Relaxed structures from a DFT study of an adlayer of EtCp on Ru(10-11)

They can include metastable forms and reference structures, such as a clean host or a free molecule. Learned potentials proposed many of the starting structures, and made any amorphous part.

A slab (C7H9Ru56), relaxed in rev-vdW-DF2 with the first 28 atoms held:
72
Lattice="9.7555 0 0 -4.8777 9.4871 0 0 0 27.5" pbc="T T F"
Ru 3.493 0 6
Ru 8.371 1.355 6
Ru 3.493 2.711 6
Ru -1.385 4.066 6
Ru 3.493 5.421 6
Ru -1.385 6.777 6
Ru 3.493 8.132 6
Ru 0.866 0 6.343
Ru 5.743 1.355 6.343
Ru 0.866 2.711 6.343
Ru 5.744 4.066 6.343
Ru 0.866 5.421 6.343
Ru 5.744 6.777 6.343
Ru 0.866 8.132 6.343
Ru 7.241 0 8.058
Ru 2.363 1.355 8.058
Ru 7.241 2.711 8.058
Ru 2.363 4.066 8.058
Ru -2.515 5.421 8.058
Ru 2.363 6.777 8.058
Ru -2.515 8.132 8.058
Ru 4.614 0 8.401
Ru -0.264 1.355 8.401
Ru 4.614 2.711 8.401
Ru -0.264 4.066 8.401
Ru 4.614 5.421 8.401
Ru -0.264 6.777 8.401
Ru 4.614 8.132 8.401
Ru 1.226 0.013 10.137
Ru 1.227 2.712 10.136
Ru 1.214 5.426 10.147
Ru 6.095 6.786 10.148
Ru 6.108 1.362 10.175
Ru 6.104 4.072 10.153
Ru 1.227 8.139 10.155
Ru 8.353 0.007 10.485
Ru 3.482 1.359 10.473
Ru 8.351 2.716 10.486
Ru 3.474 4.067 10.486
Ru -1.41 5.42 10.492
Ru 3.472 6.787 10.492
Ru -1.403 8.145 10.486
Ru 0.122 1.362 12.145
Ru 0.138 4.06 12.148
Ru 4.998 5.455 12.14
Ru 0.123 6.754 12.138
Ru 5.015 8.15 12.146
Ru 5.027 2.744 12.17
Ru 0.15 9.461 12.177
Ru 7.251 4.139 12.43
Ru 2.332 5.429 12.421
Ru -2.541 6.779 12.419
Ru 2.378 8.071 12.43
Ru 7.283 1.359 12.521
Ru 2.324 2.732 12.454
Ru -2.557 9.479 12.459
C 3.975 0.618 14.066
C 3.982 2.106 14.064
C 5.352 0.169 14.301
C 5.371 2.534 14.284
H 3.135 0.06 14.545
C 6.251 1.344 14.461
H 3.158 2.675 14.554
H 5.603 3.47 14.8
H 0.682 8.709 14.807
H 8.828 0.051 14.905
H 7.868 2.299 15.506
C 7.253 1.389 15.61
C 8.158 0.17 15.771
H 2.702 8.725 15.877
H 6.663 1.523 16.541
H 8.782 0.273 16.671

A slab (C7H9Ru56), relaxed in rev-vdW-DF2 with the first 28 atoms held:
72
Lattice="9.7555 0 0 -4.8777 9.4871 0 0 0 27.5" pbc="T T F"
Ru 3.493 0 6
Ru 8.371 1.355 6
Ru 3.493 2.711 6
Ru -1.385 4.066 6
Ru 3.493 5.421 6
Ru -1.385 6.777 6
Ru 3.493 8.132 6
Ru 0.866 0 6.343
Ru 5.743 1.355 6.343
Ru 0.866 2.711 6.343
Ru 5.744 4.066 6.343
Ru 0.866 5.421 6.343
Ru 5.744 6.777 6.343
Ru 0.866 8.132 6.343
Ru 7.241 0 8.058
Ru 2.363 1.355 8.058
Ru 7.241 2.711 8.058
Ru 2.363 4.066 8.058
Ru -2.515 5.421 8.058
Ru 2.363 6.777 8.058
Ru -2.515 8.132 8.058
Ru 4.614 0 8.401
Ru -0.264 1.355 8.401
Ru 4.614 2.711 8.401
Ru -0.264 4.066 8.401
Ru 4.614 5.421 8.401
Ru -0.264 6.777 8.401
Ru 4.614 8.132 8.401
Ru 1.214 0.003 10.144
Ru 6.094 1.367 10.144
Ru 6.105 4.076 10.132
Ru 6.105 6.78 10.131
Ru 1.225 2.722 10.151
Ru 1.236 5.428 10.178
Ru 1.224 8.134 10.153
Ru 8.344 0.003 10.488
Ru 3.472 1.364 10.49
Ru -1.399 2.728 10.487
Ru 3.477 4.068 10.483
Ru -1.381 5.425 10.479
Ru 3.474 6.781 10.485
Ru -1.398 8.129 10.487
Ru 5.005 0.034 12.138
Ru 0.131 1.335 12.134
Ru 5.014 2.723 12.145
Ru 5.03 5.424 12.122
Ru 5.017 8.131 12.142
Ru 0.149 4.035 12.185
Ru 0.142 6.825 12.174
Ru 2.333 0.008 12.419
Ru 7.215 1.36 12.417
Ru 2.377 2.638 12.426
Ru 2.375 8.215 12.424
Ru 7.196 4.049 12.458
Ru -2.559 6.806 12.457
Ru 2.439 5.433 12.575
C -1.008 4.676 14.076
H 3.45 5.391 14.109
C -1.038 6.166 14.071
C 0.379 4.262 14.308
C 0.329 6.641 14.303
C 1.215 5.472 14.422
H -1.827 4.107 14.576
H -1.878 6.705 14.572
H 0.637 3.338 14.833
H 0.535 7.585 14.812
C 2.587 5.488 14.973
H 2.888 7.641 15.138
H 2.809 4.554 15.513
C 3.014 6.73 15.748
H 4.077 6.67 16.021
H 2.416 6.836 16.666

A slab (C7H9Ru56), relaxed in rev-vdW-DF2 with the first 28 atoms held:
72
Lattice="9.7555 0 0 -4.8777 9.4871 0 0 0 27.5" pbc="T T F"
Ru 3.493 0 6
Ru 8.371 1.355 6
Ru 3.493 2.711 6
Ru -1.385 4.066 6
Ru 3.493 5.421 6
Ru -1.385 6.777 6
Ru 3.493 8.132 6
Ru 0.866 0 6.343
Ru 5.743 1.355 6.343
Ru 0.866 2.711 6.343
Ru 5.744 4.066 6.343
Ru 0.866 5.421 6.343
Ru 5.744 6.777 6.343
Ru 0.866 8.132 6.343
Ru 7.241 0 8.058
Ru 2.363 1.355 8.058
Ru 7.241 2.711 8.058
Ru 2.363 4.066 8.058
Ru -2.515 5.421 8.058
Ru 2.363 6.777 8.058
Ru -2.515 8.132 8.058
Ru 4.614 0 8.401
Ru -0.264 1.355 8.401
Ru 4.614 2.711 8.401
Ru -0.264 4.066 8.401
Ru 4.614 5.421 8.401
Ru -0.264 6.777 8.401
Ru 4.614 8.132 8.401
Ru 6.103 1.363 10.123
Ru 6.107 4.071 10.128
Ru 6.09 6.781 10.147
Ru 1.214 8.14 10.145
Ru 1.219 0.011 10.158
Ru 1.22 2.716 10.166
Ru 1.219 5.422 10.159
Ru 8.351 0.017 10.49
Ru 3.475 1.361 10.483
Ru 8.35 2.717 10.489
Ru 3.473 4.071 10.484
Ru -1.399 5.414 10.495
Ru 3.467 6.776 10.488
Ru -1.407 8.143 10.486
Ru 5.026 0.013 12.141
Ru 5.007 2.717 12.13
Ru 5.029 5.42 12.141
Ru 0.135 6.807 12.137
Ru 5.018 8.116 12.138
Ru 0.146 1.358 12.189
Ru 0.162 4.068 12.205
Ru 2.418 2.707 12.44
Ru 2.385 5.476 12.425
Ru -2.533 6.792 12.417
Ru 2.346 8.13 12.415
Ru -2.494 9.448 12.426
Ru 7.189 1.34 12.492
Ru 7.194 4.1 12.492
C 8.671 1.537 14.228
C -1.051 3.918 14.232
C 0.318 1.976 14.259
C 7.798 2.74 14.279
C 0.349 3.462 14.293
H 8.393 0.617 14.747
H -1.318 4.85 14.737
H 1.051 1.4 14.835
H 6.942 2.749 14.958
H 2.37 3.791 14.98
H 1.362 5.247 14.959
C 1.35 4.165 15.194
C 1.036 3.961 16.683
H 1.04 2.892 16.945
H 0.046 4.368 16.936
H 1.784 4.467 17.31

A slab (C7H9Ru56), relaxed in rev-vdW-DF2 with the first 28 atoms held:
72
Lattice="9.7555 0 0 -4.8777 9.4871 0 0 0 27.5" pbc="T T F"
Ru 3.493 0 6
Ru 8.371 1.355 6
Ru 3.493 2.711 6
Ru -1.385 4.066 6
Ru 3.493 5.421 6
Ru -1.385 6.777 6
Ru 3.493 8.132 6
Ru 0.866 0 6.343
Ru 5.743 1.355 6.343
Ru 0.866 2.711 6.343
Ru 5.744 4.066 6.343
Ru 0.866 5.421 6.343
Ru 5.744 6.777 6.343
Ru 0.866 8.132 6.343
Ru 7.241 0 8.058
Ru 2.363 1.355 8.058
Ru 7.241 2.711 8.058
Ru 2.363 4.066 8.058
Ru -2.515 5.421 8.058
Ru 2.363 6.777 8.058
Ru -2.515 8.132 8.058
Ru 4.614 0 8.401
Ru -0.264 1.355 8.401
Ru 4.614 2.711 8.401
Ru -0.264 4.066 8.401
Ru 4.614 5.421 8.401
Ru -0.264 6.777 8.401
Ru 4.614 8.132 8.401
Ru 6.103 1.368 10.136
Ru 6.102 4.068 10.135
Ru 6.093 6.78 10.147
Ru 1.217 8.142 10.145
Ru 1.226 0.008 10.154
Ru 1.231 2.719 10.177
Ru 1.224 5.426 10.152
Ru 8.352 0.014 10.484
Ru 3.478 1.358 10.482
Ru -1.398 2.718 10.473
Ru 3.47 4.073 10.487
Ru -1.399 5.416 10.492
Ru 3.468 6.777 10.49
Ru -1.405 8.141 10.492
Ru 5.013 0.017 12.147
Ru 4.995 2.715 12.143
Ru 5.017 5.417 12.148
Ru 0.12 6.813 12.139
Ru 5.003 8.11 12.136
Ru 0.147 1.328 12.172
Ru 0.15 4.104 12.191
Ru 2.381 5.496 12.429
Ru -2.546 6.785 12.421
Ru 2.336 8.137 12.415
Ru -2.499 9.424 12.43
Ru 7.195 1.346 12.458
Ru 2.407 2.716 12.519
Ru 7.197 4.088 12.455
C -0.933 1.961 14.067
C -0.937 3.45 14.077
C 0.449 1.525 14.295
C 0.434 3.914 14.331
C 1.316 2.719 14.405
H 7.991 1.394 14.55
H -1.781 4.002 14.557
H 0.687 0.588 14.803
H 1.77 5.49 14.949
H 0.071 5.967 14.856
H 2.151 2.715 15.123
C 0.736 5.139 15.159
C 0.59 4.87 16.664
H -0.436 4.554 16.904
H 1.276 4.078 16.998
H 0.812 5.779 17.242

A slab (C7H9Ru56), relaxed in rev-vdW-DF2 with the first 28 atoms held:
72
Lattice="9.7555 0 0 -4.8777 9.4871 0 0 0 27.5" pbc="T T F"
Ru 3.493 0 6
Ru 8.371 1.355 6
Ru 3.493 2.711 6
Ru -1.385 4.066 6
Ru 3.493 5.421 6
Ru -1.385 6.777 6
Ru 3.493 8.132 6
Ru 0.866 0 6.343
Ru 5.743 1.355 6.343
Ru 0.866 2.711 6.343
Ru 5.744 4.066 6.343
Ru 0.866 5.421 6.343
Ru 5.744 6.777 6.343
Ru 0.866 8.132 6.343
Ru 7.241 0 8.058
Ru 2.363 1.355 8.058
Ru 7.241 2.711 8.058
Ru 2.363 4.066 8.058
Ru -2.515 5.421 8.058
Ru 2.363 6.777 8.058
Ru -2.515 8.132 8.058
Ru 4.614 0 8.401
Ru -0.264 1.355 8.401
Ru 4.614 2.711 8.401
Ru -0.264 4.066 8.401
Ru 4.614 5.421 8.401
Ru -0.264 6.777 8.401
Ru 4.614 8.132 8.401
Ru 1.215 0.005 10.146
Ru 1.214 2.723 10.105
Ru 1.231 5.427 10.134
Ru 1.215 8.134 10.146
Ru 6.1 1.364 10.167
Ru 6.097 4.064 10.167
Ru 6.097 6.778 10.155
Ru 8.351 0.007 10.49
Ru 3.48 1.375 10.495
Ru 8.349 2.716 10.481
Ru 3.473 4.069 10.492
Ru -1.403 5.421 10.484
Ru 3.481 6.77 10.494
Ru -1.41 8.133 10.482
Ru 0.156 1.366 12.128
Ru 0.13 4.072 12.126
Ru 0.153 6.772 12.139
Ru 5.019 8.153 12.14
Ru 0.138 9.462 12.141
Ru 4.998 2.689 12.191
Ru 5.055 5.422 12.21
Ru 7.271 1.328 12.435
Ru 7.289 4.079 12.443
Ru -2.494 6.835 12.419
Ru 2.342 8.142 12.416
Ru -2.526 9.484 12.417
Ru 2.296 2.71 12.492
Ru 2.336 5.474 12.504
C 5.32 4.556 14.244
C 4.038 5.289 14.242
C 3.563 2.962 14.259
C 5.035 3.096 14.316
C 2.936 4.303 14.308
H 7.561 1.332 14.491
H 3.957 6.259 14.734
H 3.12 2.124 14.814
H 6.165 4.981 14.801
H 2.085 4.47 14.975
H 7.764 3.034 15.051
H 5.274 1.224 15.321
C 7.243 2.087 15.263
C 5.731 2.227 15.351
H 7.66 1.674 16.195
H 5.476 2.657 16.341

A slab (C14H18Ru56), relaxed in rev-vdW-DF2 with the first 28 atoms held:
88
Lattice="9.7555 0 0 -4.8777 9.4871 0 0 0 27.5" pbc="T T F"
Ru 3.493 0 6
Ru 8.371 1.355 6
Ru 3.493 2.711 6
Ru -1.385 4.066 6
Ru 3.493 5.421 6
Ru -1.385 6.777 6
Ru 3.493 8.132 6
Ru 0.866 0 6.343
Ru 5.743 1.355 6.343
Ru 0.866 2.711 6.343
Ru 5.744 4.066 6.343
Ru 0.866 5.421 6.343
Ru 5.744 6.777 6.343
Ru 0.866 8.132 6.343
Ru 7.241 0 8.058
Ru 2.363 1.355 8.058
Ru 7.241 2.711 8.058
Ru 2.363 4.066 8.058
Ru -2.515 5.421 8.058
Ru 2.363 6.777 8.058
Ru -2.515 8.132 8.058
Ru 4.614 0 8.401
Ru -0.264 1.355 8.401
Ru 4.614 2.711 8.401
Ru -0.264 4.066 8.401
Ru 4.614 5.421 8.401
Ru -0.264 6.777 8.401
Ru 4.614 8.132 8.401
Ru 1.215 0.005 10.14
Ru 1.223 2.712 10.127
Ru 1.217 5.423 10.117
Ru 1.226 8.14 10.121
Ru 6.098 1.356 10.162
Ru 6.103 4.079 10.157
Ru 6.091 6.787 10.165
Ru 3.478 1.352 10.476
Ru 8.345 2.715 10.481
Ru 3.48 4.083 10.493
Ru -1.409 5.425 10.482
Ru 3.462 6.793 10.503
Ru -1.405 8.145 10.482
Ru 3.478 9.479 10.498
Ru 0.13 1.383 12.14
Ru 0.159 4.059 12.127
Ru 0.127 6.754 12.121
Ru 5.043 2.736 12.158
Ru 5.026 5.446 12.184
Ru 5.042 8.144 12.224
Ru 0.165 9.466 12.184
Ru 2.362 0.028 12.431
Ru 2.329 2.709 12.439
Ru 7.299 4.097 12.422
Ru -2.464 6.781 12.432
Ru 7.286 1.372 12.511
Ru 2.307 5.401 12.486
Ru 2.35 8.099 12.469
C 3.988 2.112 14.05
C 4.03 0.63 14.075
C 3.786 5.57 14.223
C 3.757 7.946 14.231
C 5.421 0.226 14.304
C 5.364 2.589 14.257
C 5.177 6.051 14.252
C 2.88 6.746 14.281
C 5.164 7.532 14.322
C 6.284 1.433 14.472
H 3.134 2.637 14.538
H 3.218 0.06 14.56
H 3.474 8.87 14.735
H 5.561 3.524 14.786
H 3.529 4.654 14.757
H 5.931 5.507 14.834
H 0.775 8.787 14.837
H -0.744 2.381 14.986
H 2.027 6.728 14.967
H -2.665 7.868 15.223
H -3.726 9.296 15.2
C -3.709 8.204 15.357
H 7.819 3.589 15.481
C 7.15 1.516 15.728
C 8.23 2.596 15.732
H 7.611 0.537 15.936
H 6.457 1.693 16.578
H -1.054 2.675 16.725
C 5.595 7.88 16.79
H 5.612 6.795 16.977
H 4.57 8.236 16.972
H -3.498 8.36 17.525

A slab (C14H18Ru56), relaxed in rev-vdW-DF2 with the first 28 atoms held:
88
Lattice="9.7555 0 0 -4.8777 9.4871 0 0 0 27.5" pbc="T T F"
Ru 3.493 0 6
Ru 8.371 1.355 6
Ru 3.493 2.711 6
Ru -1.385 4.066 6
Ru 3.493 5.421 6
Ru -1.385 6.777 6
Ru 3.493 8.132 6
Ru 0.866 0 6.343
Ru 5.743 1.355 6.343
Ru 0.866 2.711 6.343
Ru 5.744 4.066 6.343
Ru 0.866 5.421 6.343
Ru 5.744 6.777 6.343
Ru 0.866 8.132 6.343
Ru 7.241 0 8.058
Ru 2.363 1.355 8.058
Ru 7.241 2.711 8.058
Ru 2.363 4.066 8.058
Ru -2.515 5.421 8.058
Ru 2.363 6.777 8.058
Ru -2.515 8.132 8.058
Ru 4.614 0 8.401
Ru -0.264 1.355 8.401
Ru 4.614 2.711 8.401
Ru -0.264 4.066 8.401
Ru 4.614 5.421 8.401
Ru -0.264 6.777 8.401
Ru 4.614 8.132 8.401
Ru 1.221 0.01 10.119
Ru 1.221 2.72 10.128
Ru 1.221 5.428 10.137
Ru 6.098 6.779 10.114
Ru 6.101 1.354 10.157
Ru 6.102 4.076 10.164
Ru 1.209 8.13 10.165
Ru 8.348 0.006 10.482
Ru 3.482 1.349 10.495
Ru 8.349 2.714 10.479
Ru 3.477 4.079 10.474
Ru -1.401 5.445 10.491
Ru 3.476 6.775 10.485
Ru -1.42 8.125 10.508
Ru 0.155 1.373 12.132
Ru 0.132 4.05 12.135
Ru 5.001 8.164 12.123
Ru 5.035 2.69 12.156
Ru 5.045 5.45 12.187
Ru 0.152 6.766 12.223
Ru 0.15 9.468 12.191
Ru 7.302 1.33 12.42
Ru 2.322 2.728 12.444
Ru 2.363 5.412 12.43
Ru 2.407 8.134 12.432
Ru 2.309 0.038 12.48
Ru 7.286 4.047 12.499
Ru -2.533 6.83 12.473
C 3.981 3.322 14.058
C 4.057 4.804 14.09
C -1.077 9.369 14.228
C 5.341 2.816 14.262
C 5.461 5.175 14.309
C -1.215 7 14.263
C 0.213 7.348 14.331
C -2.031 8.237 14.297
C 0.291 8.827 14.256
C 6.294 3.945 14.44
H 3.113 2.815 14.543
H 3.264 5.39 14.585
H 3.581 0.816 14.745
H 5.538 1.876 14.782
H -1.543 6.109 14.799
H 5.716 6.098 14.838
H 1.072 9.34 14.831
H -2.896 8.297 14.964
H 1.065 5.553 15.169
H 2.129 6.975 15.227
H -1.562 4.415 15.43
C 1.083 6.641 15.353
H 7.706 2.74 15.497
C 7.311 3.768 15.563
C 0.634 6.935 16.793
C 6.699 4.007 16.951
H -0.388 6.569 16.973
H 0.643 8.017 16.998
H 5.83 3.35 17.115
H 6.356 5.048 17.062
H 1.301 6.446 17.518
H 7.434 3.807 17.745

A slab (C14H18Ru56), relaxed in rev-vdW-DF2 with the first 28 atoms held:
88
Lattice="9.7555 0 0 -4.8777 9.4871 0 0 0 27.5" pbc="T T F"
Ru 3.493 0 6
Ru 8.371 1.355 6
Ru 3.493 2.711 6
Ru -1.385 4.066 6
Ru 3.493 5.421 6
Ru -1.385 6.777 6
Ru 3.493 8.132 6
Ru 0.866 0 6.343
Ru 5.743 1.355 6.343
Ru 0.866 2.711 6.343
Ru 5.744 4.066 6.343
Ru 0.866 5.421 6.343
Ru 5.744 6.777 6.343
Ru 0.866 8.132 6.343
Ru 7.241 0 8.058
Ru 2.363 1.355 8.058
Ru 7.241 2.711 8.058
Ru 2.363 4.066 8.058
Ru -2.515 5.421 8.058
Ru 2.363 6.777 8.058
Ru -2.515 8.132 8.058
Ru 4.614 0 8.401
Ru -0.264 1.355 8.401
Ru 4.614 2.711 8.401
Ru -0.264 4.066 8.401
Ru 4.614 5.421 8.401
Ru -0.264 6.777 8.401
Ru 4.614 8.132 8.401
Ru 1.216 0.006 10.141
Ru 1.222 2.713 10.128
Ru 1.216 5.423 10.117
Ru 1.223 8.139 10.114
Ru 6.097 1.356 10.163
Ru 6.102 4.082 10.158
Ru 6.09 6.789 10.166
Ru 3.477 1.352 10.477
Ru 8.343 2.715 10.482
Ru 3.482 4.085 10.494
Ru -1.409 5.426 10.481
Ru 3.461 6.793 10.506
Ru -1.405 8.149 10.482
Ru 3.479 9.474 10.493
Ru 0.133 1.383 12.136
Ru 0.159 4.057 12.127
Ru 0.124 6.756 12.121
Ru 5.03 2.744 12.156
Ru 5.026 5.452 12.19
Ru 5.029 8.148 12.221
Ru 0.17 9.471 12.196
Ru 2.365 0.021 12.428
Ru 2.326 2.704 12.443
Ru 7.299 4.101 12.424
Ru -2.466 6.787 12.431
Ru 7.285 1.386 12.497
Ru 2.305 5.397 12.486
Ru 2.346 8.094 12.471
C 4.086 0.621 14.102
C 3.974 2.1 14.06
C 3.794 5.559 14.227
C 5.501 0.288 14.313
C 5.319 2.642 14.266
C 5.168 6.088 14.255
C 2.851 6.701 14.293
C 5.105 7.567 14.326
C 3.681 7.93 14.256
C 6.301 1.542 14.45
H 3.093 2.592 14.539
H 3.311 0.017 14.599
H 3.563 4.63 14.75
H 5.473 3.597 14.765
H 5.944 5.57 14.832
H 3.362 8.824 14.791
H -1.558 3.565 14.859
H 0.908 8.868 14.852
H 1.988 6.651 14.963
H -2.73 7.926 15.217
H -3.784 9.357 15.161
C -3.774 8.268 15.347
H 8.213 1.054 15.363
C 7.335 1.688 15.568
C 7.833 3.114 15.804
H 7.051 3.764 16.225
H 6.889 1.299 16.507
H -1.076 3.117 16.507
C 5.533 7.979 16.787
H 5.545 6.899 16.997
H 4.51 8.344 16.965
H -3.556 8.473 17.51

A slab (C14H18Ru56), relaxed in rev-vdW-DF2 with the first 28 atoms held:
88
Lattice="9.7555 0 0 -4.8777 9.4871 0 0 0 27.5" pbc="T T F"
Ru 3.493 0 6
Ru 8.371 1.355 6
Ru 3.493 2.711 6
Ru -1.385 4.066 6
Ru 3.493 5.421 6
Ru -1.385 6.777 6
Ru 3.493 8.132 6
Ru 0.866 0 6.343
Ru 5.743 1.355 6.343
Ru 0.866 2.711 6.343
Ru 5.744 4.066 6.343
Ru 0.866 5.421 6.343
Ru 5.744 6.777 6.343
Ru 0.866 8.132 6.343
Ru 7.241 0 8.058
Ru 2.363 1.355 8.058
Ru 7.241 2.711 8.058
Ru 2.363 4.066 8.058
Ru -2.515 5.421 8.058
Ru 2.363 6.777 8.058
Ru -2.515 8.132 8.058
Ru 4.614 0 8.401
Ru -0.264 1.355 8.401
Ru 4.614 2.711 8.401
Ru -0.264 4.066 8.401
Ru 4.614 5.421 8.401
Ru -0.264 6.777 8.401
Ru 4.614 8.132 8.401
Ru 6.099 1.362 10.137
Ru 1.22 2.713 10.113
Ru 1.22 5.432 10.119
Ru 1.221 8.141 10.128
Ru 1.224 0.01 10.164
Ru 6.086 4.064 10.165
Ru 6.101 6.775 10.157
Ru 8.355 0.013 10.475
Ru 3.476 1.379 10.491
Ru 8.354 2.708 10.485
Ru 3.458 4.059 10.508
Ru -1.407 5.427 10.482
Ru 3.483 6.771 10.495
Ru -1.407 8.135 10.479
Ru 0.123 4.098 12.123
Ru 0.155 6.795 12.132
Ru 0.132 9.472 12.136
Ru 0.168 1.383 12.186
Ru 5.029 2.7 12.222
Ru 5.027 5.402 12.192
Ru 5.035 8.111 12.157
Ru 7.241 1.347 12.43
Ru 7.285 4.069 12.432
Ru -2.453 6.751 12.42
Ru 2.322 8.149 12.444
Ru 2.345 2.766 12.473
Ru 2.309 5.46 12.48
Ru -2.468 9.468 12.499
C 8.936 0.739 14.091
C 3.981 8.744 14.059
C 3.799 5.304 14.229
C 0.584 1.11 14.309
C 3.653 2.935 14.266
C 5.082 3.278 14.331
C 2.841 4.174 14.3
C 5.165 4.757 14.256
C 5.342 8.238 14.263
C -3.46 9.367 14.44
H 3.113 8.237 14.543
H 8.141 1.326 14.582
H 3.582 6.239 14.745
H 0.84 2.033 14.836
H 3.322 2.047 14.804
H 5.947 5.267 14.831
H 5.538 7.297 14.782
H 1.975 4.238 14.964
H 5.928 1.48 15.169
H 6.994 2.902 15.234
H 3.324 0.34 15.423
C 5.947 2.568 15.356
H -2.056 8.157 15.503
C -2.442 9.19 15.562
C 5.492 2.86 16.794
C -3.05 9.445 16.95
H 4.469 2.495 16.969
H 5.504 3.941 17.003
H 1.502 1.004 17.056
H -3.93 8.805 17.116
H 6.156 2.367 17.52
H -2.32 9.236 17.745

A slab (C21H27Ru56), relaxed in rev-vdW-DF2 with the first 28 atoms held:
104
Lattice="9.7555 0 0 -4.8777 9.4871 0 0 0 27.5" pbc="T T F"
Ru 3.493 0 6
Ru 8.371 1.355 6
Ru 3.493 2.711 6
Ru -1.385 4.066 6
Ru 3.493 5.421 6
Ru -1.385 6.777 6
Ru 3.493 8.132 6
Ru 0.866 0 6.343
Ru 5.743 1.355 6.343
Ru 0.866 2.711 6.343
Ru 5.744 4.066 6.343
Ru 0.866 5.421 6.343
Ru 5.744 6.777 6.343
Ru 0.866 8.132 6.343
Ru 7.241 0 8.058
Ru 2.363 1.355 8.058
Ru 7.241 2.711 8.058
Ru 2.363 4.066 8.058
Ru -2.515 5.421 8.058
Ru 2.363 6.777 8.058
Ru -2.515 8.132 8.058
Ru 4.614 0 8.401
Ru -0.264 1.355 8.401
Ru 4.614 2.711 8.401
Ru -0.264 4.066 8.401
Ru 4.614 5.421 8.401
Ru -0.264 6.777 8.401
Ru 4.614 8.132 8.401
Ru 1.222 2.713 10.105
Ru 1.212 5.435 10.117
Ru 6.078 6.779 10.134
Ru -3.666 9.482 10.104
Ru 6.119 1.357 10.156
Ru 6.083 4.078 10.158
Ru 1.23 8.136 10.166
Ru 8.344 0.017 10.46
Ru 3.497 1.359 10.483
Ru -1.398 2.721 10.472
Ru 3.457 4.08 10.508
Ru -1.405 5.453 10.479
Ru 3.466 6.764 10.519
Ru -1.384 8.142 10.487
Ru 0.199 1.392 12.135
Ru 0.155 4.071 12.092
Ru 5.049 0.024 12.172
Ru 5.069 2.711 12.182
Ru 5.028 5.403 12.244
Ru 0.149 6.729 12.218
Ru 5.025 8.153 12.163
Ru 2.357 0.006 12.418
Ru 2.383 2.734 12.442
Ru 7.288 4.079 12.4
Ru -2.516 6.732 12.416
Ru 7.326 1.384 12.475
Ru 2.357 5.388 12.487
Ru 2.375 8.141 12.641
C -1.13 7.412 14.018
C -1.089 8.892 14.079
C 0.665 0.837 14.179
C -0.69 1.403 14.231
C 3.824 2.743 14.222
C 5.181 3.296 14.245
C 4.002 8.507 14.219
C -4.313 8.85 14.18
C 8.107 0.293 14.295
C 2.859 3.852 14.304
C 3.648 5.109 14.283
C 0.311 9.259 14.276
C 5.085 4.775 14.354
C 0.193 6.888 14.374
H -1.997 6.873 14.474
C 1.129 8.028 14.45
H 1.451 1.358 14.737
H 3.625 1.796 14.719
H -1.826 9.412 14.712
H 5.442 0.684 14.818
H 5.952 2.772 14.823
H 7.981 3.199 14.783
H -0.023 3.31 14.815
H -3.631 8.26 14.796
H 3.3 5.962 14.872
H 3.743 7.682 14.883
H 2.003 3.765 14.977
H 7.336 0.369 15.063
C -0.862 2.646 15.069
H -0.469 5.056 15.231
H 6.972 5.176 15.322
H 1.825 7.99 15.301
H 5.809 6.505 15.428
C 5.904 5.41 15.465
C 0.238 5.857 15.473
H 1.237 5.407 15.56
C -0.879 2.363 16.576
C -0.144 6.475 16.829
H -1.164 6.891 16.801
H 8.012 1.742 16.858
H 0.033 1.83 16.888
C 5.465 4.92 16.854
H 5.59 3.83 16.952
H 4.406 5.153 17.04
H -0.94 3.301 17.148
H 0.541 7.289 17.111
H 6.064 5.4 17.643
H -0.11 5.716 17.626
